Relaxed crystal structures

CuGeON (Pmc21), relaxed in r2SCANh:
{"group": "Pmc2_1", "cell": {"a": 3.059, "b": 6.71, "c": 5.124}, "sites": [["Cu", "2a", 0, 0.0117, 0], ["Ge", "2b", 0.5, 0.3513, 0.3177], ["O", "2b", 0.5, 0.4224, 0.6487], ["N", "2a", 0, 0.2056, 0.263]]}

TlCu7Ge8O8N8 (Cm), relaxed in r2SCANh:
{"group": "Cm", "cell": {"a": 10.584, "b": 12.222, "c": 8.489, "beta": 127.35}, "sites": [["Tl", "2a", 0, 0, 0], ["Cu", "2a", 0.2528, 0, 0.8465], ["Cu", "2a", 0.4989, 0, 0.8715], ["Cu", "2a", 0.6895, 0, 0.805], ["Cu", "4b", 0.0061, 0.2521, 0.8648], ["Cu", "4b", 0.2466, 0.2518, 0.8463], ["Ge", "4b", 0.2212, 0.3748, 0.4997], ["Ge", "4b", 0.2255, 0.126, 0.5026], ["Ge", "4b", 0.3241, 0.3757, 0.2081], ["Ge", "4b", 0.3398, 0.128, 0.2073], ["O", "4b", 0.0243, 0.1189, 0.2918], ["O", "4b", 0.0316, 0.3492, 0.2787], ["O", "4b", 0.3388, 0.1261, 0.4135], ["O", "4b", 0.348, 0.3773, 0.4303], ["N", "2a", 0.2658, 0, 0.0728], ["N", "2a", 0.279, 0, 0.6486], ["N", "2a", 0.7227, 0, 0.059], ["N", "2a", 0.724, 0, 0.6114], ["N", "4b", 0.23, 0.251, 0.0566], ["N", "4b", 0.2824, 0.2503, 0.6554]]}

Cu8Ge8O7N8S (Cm), relaxed in r2SCANh:
{"group": "Cm", "cell": {"a": 10.515, "b": 12.246, "c": 8.44, "beta": 127.58}, "sites": [["Cu", "4b", 0, 0.1217, 0], ["Cu", "4b", 0.0059, 0.3726, 0.0038], ["Cu", "4b", 0.2367, 0.1229, 0.9756], ["Cu", "4b", 0.2441, 0.3684, 0.9786], ["Ge", "2a", 0.4301, 0, 0.6511], ["Ge", "2a", 0.5114, 0, 0.3383], ["Ge", "2a", 0.9003, 0, 0.6318], ["Ge", "2a", 0.9911, 0, 0.3318], ["Ge", "4b", 0.0197, 0.2504, 0.3405], ["Ge", "4b", 0.418, 0.2513, 0.6394], ["O", "2a", 0.3881, 0, 0.4165], ["O", "2a", 0.7057, 0, 0.5667], ["O", "2a", 0.8558, 0, 0.3927], ["O", "4b", 0.2185, 0.2533, 0.5564], ["O", "4b", 0.3996, 0.2511, 0.42], ["N", "4b", 0.009, 0.1225, 0.7831], ["N", "4b", 0.0224, 0.3716, 0.7905], ["N", "4b", 0.4629, 0.1248, 0.1896], ["N", "4b", 0.4653, 0.3753, 0.1928], ["S", "2a", 0.2128, 0, 0.6377]]}

Cu8SnGe7O8N8 (Cm), relaxed in r2SCANh:
{"group": "Cm", "cell": {"a": 10.323, "b": 12.416, "c": 8.486, "beta": 127.41}, "sites": [["Cu", "4b", 0, 0.1207, 0], ["Cu", "4b", 0.0017, 0.3657, 0.0015], ["Cu", "4b", 0.2373, 0.1229, 0.9746], ["Cu", "4b", 0.2433, 0.3666, 0.982], ["Sn", "2a", 0.411, 0, 0.64], ["Ge", "2a", 0.0009, 0, 0.3359], ["Ge", "2a", 0.5082, 0, 0.3288], ["Ge", "2a", 0.9033, 0, 0.6309], ["Ge", "4b", 0.0147, 0.2499, 0.3388], ["Ge", "4b", 0.4143, 0.2563, 0.6382], ["O", "2a", 0.1913, 0, 0.5674], ["O", "2a", 0.3703, 0, 0.3848], ["O", "2a", 0.7027, 0, 0.5598], ["O", "2a", 0.8662, 0, 0.3994], ["O", "4b", 0.213, 0.2512, 0.5609], ["O", "4b", 0.3901, 0.2509, 0.4157], ["N", "4b", 0.0085, 0.1202, 0.7814], ["N", "4b", 0.0184, 0.362, 0.7931], ["N", "4b", 0.4647, 0.1267, 0.1902], ["N", "4b", 0.4676, 0.3755, 0.1959]]}

AgCu7Ge8O8N8 (Cm), relaxed in r2SCANh:
{"group": "Cm", "cell": {"a": 10.337, "b": 12.235, "c": 8.436, "beta": 126.85}, "sites": [["Ag", "2a", 0, 0, 0], ["Cu", "2a", 0.252, 0, 0.9756], ["Cu", "2a", 0.5046, 0, 0.9941], ["Cu", "2a", 0.7274, 0, 0.9591], ["Cu", "4b", 0.0057, 0.251, 0.9919], ["Cu", "4b", 0.2452, 0.2508, 0.9712], ["Ge", "4b", 0.2263, 0.3737, 0.6253], ["Ge", "4b", 0.23, 0.125, 0.6295], ["Ge", "4b", 0.3325, 0.3756, 0.3328], ["Ge", "4b", 0.3367, 0.1271, 0.3346], ["O", "4b", 0.033, 0.1228, 0.4081], ["O", "4b", 0.0334, 0.3652, 0.4006], ["O", "4b", 0.3573, 0.3767, 0.5571], ["O", "4b", 0.3576, 0.1265, 0.5559], ["N", "2a", 0.2507, 0, 0.1973], ["N", "2a", 0.2799, 0, 0.7765], ["N", "2a", 0.7313, 0, 0.1867], ["N", "2a", 0.75, 0, 0.7556], ["N", "4b", 0.2324, 0.2508, 0.1863], ["N", "4b", 0.2797, 0.25, 0.7774]]}

Cu8Ge7SiO8N8 (Cm), relaxed in r2SCANh:
{"group": "Cm", "cell": {"a": 10.263, "b": 12.158, "c": 8.423, "beta": 127.5}, "sites": [["Cu", "4b", 0, 0.1203, 0], ["Cu", "4b", 0.0001, 0.3727, 0.0011], ["Cu", "4b", 0.2387, 0.3786, 0.9756], ["Cu", "4b", 0.2397, 0.1261, 0.9811], ["Ge", "2a", 0.2254, 0, 0.6433], ["Ge", "2a", 0.33, 0, 0.3473], ["Ge", "2a", 0.823, 0, 0.3415], ["Ge", "4b", 0.2283, 0.2534, 0.6394], ["Ge", "4b", 0.3301, 0.25, 0.3423], ["Si", "2a", 0.7248, 0, 0.6365], ["O", "2a", 0.0255, 0, 0.4211], ["O", "2a", 0.3526, 0, 0.5696], ["O", "2a", 0.5357, 0, 0.4362], ["O", "2a", 0.8366, 0, 0.5588], ["O", "4b", 0.0304, 0.2505, 0.4116], ["O", "4b", 0.3594, 0.2512, 0.5697], ["N", "4b", 0.2281, 0.3746, 0.1936], ["N", "4b", 0.2293, 0.1242, 0.1977], ["N", "4b", 0.272, 0.3819, 0.7791], ["N", "4b", 0.2728, 0.1276, 0.7864]]}

Cu8TiGe7O8N8 (Cm), relaxed in r2SCANh:
{"group": "Cm", "cell": {"a": 10.39, "b": 12.36, "c": 8.455, "beta": 127.77}, "sites": [["Cu", "4b", 0, 0.1233, 0], ["Cu", "4b", 0.0002, 0.3707, 0.9996], ["Cu", "4b", 0.2614, 0.1282, 0.0224], ["Cu", "4b", 0.2612, 0.3774, 0.0216], ["Ti", "2a", 0.1723, 0, 0.6666], ["Ge", "2a", 0.2762, 0, 0.3595], ["Ge", "2a", 0.6718, 0, 0.6567], ["Ge", "2a", 0.7658, 0, 0.356], ["Ge", "4b", 0.1757, 0.2532, 0.6616], ["Ge", "4b", 0.276, 0.25, 0.3625], ["O", "2a", 0.1594, 0, 0.4462], ["O", "2a", 0.4734, 0, 0.5849], ["O", "2a", 0.6379, 0, 0.4266], ["O", "2a", 0.9644, 0, 0.58], ["O", "4b", 0.1509, 0.2516, 0.4374], ["O", "4b", 0.475, 0.2486, 0.585], ["N", "4b", 0.2264, 0.1254, 0.215], ["N", "4b", 0.2266, 0.3747, 0.2148], ["N", "4b", 0.2728, 0.3778, 0.8057], ["N", "4b", 0.2755, 0.1321, 0.812]]}

LiCu7Ge8O8N8 (Cm), relaxed in r2SCANh:
{"group": "Cm", "cell": {"a": 10.06, "b": 12.227, "c": 8.343, "beta": 126.71}, "sites": [["Li", "2a", 0, 0, 0], ["Cu", "2a", 0.1868, 0, 0.7462], ["Cu", "2a", 0.4608, 0, 0.7819], ["Cu", "2a", 0.6893, 0, 0.7378], ["Cu", "4b", 0.205, 0.2497, 0.7511], ["Cu", "4b", 0.4683, 0.2461, 0.777], ["Ge", "4b", 0.1986, 0.1248, 0.4134], ["Ge", "4b", 0.2013, 0.3775, 0.4167], ["Ge", "4b", 0.2977, 0.375, 0.1149], ["Ge", "4b", 0.3039, 0.1233, 0.1151], ["O", "4b", 0.0013, 0.1164, 0.1748], ["O", "4b", 0.0058, 0.3693, 0.1808], ["O", "4b", 0.3343, 0.1248, 0.3462], ["O", "4b", 0.3387, 0.376, 0.3495], ["N", "2a", 0.1911, 0, 0.9761], ["N", "2a", 0.2333, 0, 0.557], ["N", "2a", 0.6937, 0, 0.9689], ["N", "2a", 0.734, 0, 0.5543], ["N", "4b", 0.1987, 0.2496, 0.9731], ["N", "4b", 0.2401, 0.2498, 0.5556]]}

CuGeON (Pmc21), no spin, relaxed in r2SCANh:
{"group": "Pmc2_1", "cell": {"a": 3.058, "b": 6.71, "c": 5.125}, "sites": [["Cu", "2a", 0, 0.0116, 0], ["Ge", "2b", 0.5, 0.3513, 0.3174], ["O", "2b", 0.5, 0.4225, 0.6483], ["N", "2a", 0, 0.2055, 0.2629]]}
